Relaxed structures from a DFT study of Cr on Si's site in SiC (P63mc); 4H polytype, on the quasi-cubic site of Si

They can include metastable forms, forms that only their symmetry keeps from distorting, and reference structures, such as a clean host or a free molecule. Many lattices were held, and may come from another functional. Learned potentials proposed many of the starting structures, and made any amorphous part.

A supercell with the defect (80 C, 1 Cr and 79 Si atoms, charge -1, net moment 3 μB), relaxed in HSE06:
160
Lattice="-6.1558 10.6622 0 7.6948 -2.6655 -10.0772 -12.3116 -5.3311 0" pbc="T T T"
Si -0.002 -5.33 -10.075
Si -4.619 -2.667 -10.06
Si -4.616 2.662 -10.075
C -6.158 -5.341 -8.197
C -3.078 -5.335 -8.195
C -7.704 -2.662 -8.197
C -4.621 -2.667 -8.161
C -1.529 -2.659 -8.199
C 1.543 -2.663 -8.187
C 4.618 -2.667 -8.188
C -9.233 0.001 -8.188
C -6.159 0.003 -8.195
C -3.068 0.007 -8.199
C 0.004 0.003 -8.19
C 3.08 0.001 -8.186
C -10.772 2.666 -8.188
C -7.695 2.666 -8.188
C -4.618 2.664 -8.184
C -1.536 2.669 -8.188
C 1.537 2.668 -8.19
C -6.157 5.332 -8.183
C -3.078 5.33 -8.19
C 0.003 5.332 -8.187
Si -4.619 -6.217 -7.557
Si -3.057 -3.559 -7.554
Si 0.004 -3.551 -7.553
Si -7.693 -0.891 -7.557
Si -4.61 -0.866 -7.553
Si -1.537 -0.886 -7.56
Si 1.541 -0.887 -7.556
Si 4.616 -0.894 -7.552
Si -9.234 1.777 -7.557
Si -6.158 1.776 -7.555
Si -3.074 1.78 -7.552
Si -0.002 1.78 -7.557
Si 3.073 1.779 -7.553
Si -7.697 4.442 -7.554
Si -4.617 4.442 -7.557
Si -1.538 4.445 -7.558
Si 1.539 4.443 -7.557
Si -3.077 7.105 -7.558
Si 0.001 7.109 -7.558
Si -6.184 -3.571 -7.545
C -7.713 -6.254 -5.659
C -9.271 -3.552 -5.66
C -6.309 -3.646 -5.703
C -2.966 -3.594 -5.7
C -10.775 -0.887 -5.661
C -7.697 -0.893 -5.662
C -1.531 -0.882 -5.668
C 1.538 -0.889 -5.662
C -4.593 -0.764 -5.699
C -12.308 1.777 -5.661
C -9.235 1.776 -5.661
C -6.164 1.786 -5.661
C -3.062 1.802 -5.659
C -0.009 1.781 -5.662
C -10.778 4.443 -5.662
C -7.691 4.432 -5.661
C -4.618 4.441 -5.661
C -1.534 4.452 -5.662
C -6.13 7.113 -5.66
C -3.075 7.097 -5.662
Cr -4.637 -2.673 -5.098
Si -6.18 -5.34 -5.042
Si -7.715 -2.682 -5.042
Si -1.528 -2.663 -5.046
Si -12.308 0.006 -5.039
Si -9.23 -0.001 -5.04
Si -6.148 0.001 -5.043
Si -3.073 0.012 -5.046
Si 0 0.002 -5.043
Si 3.077 -0.001 -5.043
Si -10.771 2.671 -5.04
Si -7.695 2.667 -5.038
Si -4.615 2.664 -5.043
Si -1.538 2.678 -5.039
Si 1.524 2.667 -5.038
Si -9.231 5.34 -5.044
Si -6.156 5.336 -5.043
Si -3.079 5.328 -5.04
Si -4.605 7.996 -5.041
Si -1.543 7.983 -5.038
C -3.075 0.003 -3.151
C 0 0 -3.151
C -4.619 2.663 -3.15
C -6.158 5.331 -3.151
C -7.691 7.998 -3.151
C -9.235 -5.333 -3.15
C -10.779 -2.665 -3.146
C -7.706 -2.669 -3.146
C -4.625 -2.67 -3.077
C -12.311 0 -3.148
C -9.235 -0.001 -3.148
C -6.158 -0.003 -3.149
C -13.852 2.658 -3.146
C -10.773 2.664 -3.148
C -7.696 2.665 -3.149
C -1.538 2.668 -3.147
C -12.32 5.321 -3.146
C -9.237 5.331 -3.15
C -3.079 5.328 -3.148
C -4.614 7.997 -3.15
Si -10.773 -4.443 -2.522
Si -7.694 -4.443 -2.52
Si -12.313 -1.775 -2.515
Si -9.234 -1.779 -2.519
Si -6.154 -1.786 -2.52
Si -3.089 -1.783 -2.532
Si -13.85 0.885 -2.516
Si -10.772 0.889 -2.517
Si -7.691 0.887 -2.522
Si -4.616 0.883 -2.524
Si -1.54 0.887 -2.523
Si -15.388 3.553 -2.521
Si -12.313 3.553 -2.519
Si -9.233 3.558 -2.522
Si -6.156 3.554 -2.523
Si -3.08 3.551 -2.52
Si -10.781 6.226 -2.522
Si -7.699 6.223 -2.525
Si -4.619 6.22 -2.523
Si -6.157 8.884 -2.522
C -10.771 -4.443 -0.626
C -12.312 -1.775 -0.618
C -9.235 -1.776 -0.622
C -6.163 -1.773 -0.613
C -13.85 0.886 -0.619
C -10.774 0.888 -0.619
C -7.692 0.891 -0.626
C -4.615 0.887 -0.623
C -1.536 0.888 -0.626
C -15.388 3.555 -0.625
C -12.311 3.551 -0.622
C -9.229 3.555 -0.626
C -6.153 3.555 -0.625
C -3.078 3.553 -0.624
C -13.849 6.22 -0.62
C -10.773 6.21 -0.614
C -7.695 6.221 -0.625
C -4.618 6.221 -0.627
C -9.225 8.889 -0.62
C -6.152 8.886 -0.624
Si -10.773 -2.667 -0.001
Si -9.23 0.002 -0.004
Si -6.156 -0.001 0
Si -3.076 -0.004 -0.002
Si 0.001 -0.001 -0.002
Si -13.852 2.664 -0.001
Si -10.769 2.667 -0.003
Si -7.693 2.666 -0.004
Si -4.616 2.663 -0.001
Si -1.54 2.661 -0.002
Si -15.389 5.331 -0.001
Si -9.235 5.331 -0.001
Si -6.158 5.332 -0.004
Si -3.082 5.33 -0.002
Si -10.772 7.995 -0.01
Si -7.695 7.999 -0.003
Si -4.617 7.997 -0.002
